Relaxed surfaces of InSb2Te (P4/mmm)

Miller indices refer to the conventional cell with roughly a = 4.5 Å, c = 6.1 Å. A slab's termination, or an adsorbate's site, needn't be the most stable one. Unless it was free, the lattice is the bulk crystal's, which may come from another functional.

A (100) slab with OH added as an adsorbate (HIn8OSb16Te8), relaxed in RPBE with the first 20 atoms held:
34
Lattice="8.969 0 0 0 12.4641 0 0 0 23.309" pbc="T T F"
Te 2.242 6.087 5.644
Te 6.727 6.087 5.644
Sb 2.242 8.923 5.846
Sb 6.727 8.923 5.846
In 0 6.002 7.697
In 4.484 6.002 7.697
Sb 0 9.051 7.787
Sb 4.484 9.051 7.787
In 0 12.317 8.239
In 4.484 12.317 8.239
Sb 0 3.129 8.479
Sb 4.484 3.129 8.479
Te 2.242 0 10.404
Te 6.727 0 10.404
Sb 2.242 3.116 10.404
Sb 6.727 3.116 10.404
Te 2.242 6.232 10.404
Te 6.727 6.232 10.404
Sb 2.242 9.348 10.404
Sb 6.727 9.348 10.404
Sb 4.498 9.353 12.339
Sb 8.955 9.353 12.338
In 0.28 6.304 12.6
In 4.208 6.304 12.597
In 0.004 12.439 13.027
In 4.483 12.441 13.027
Sb 4.505 3.302 13.053
Sb 8.952 3.302 13.053
O 2.244 6.313 13.865
H 2.245 6.954 14.597
Sb 2.244 3.107 14.948
Sb 6.728 3.074 14.98
Te 6.728 0.248 15.111
Te 2.244 0.262 15.085
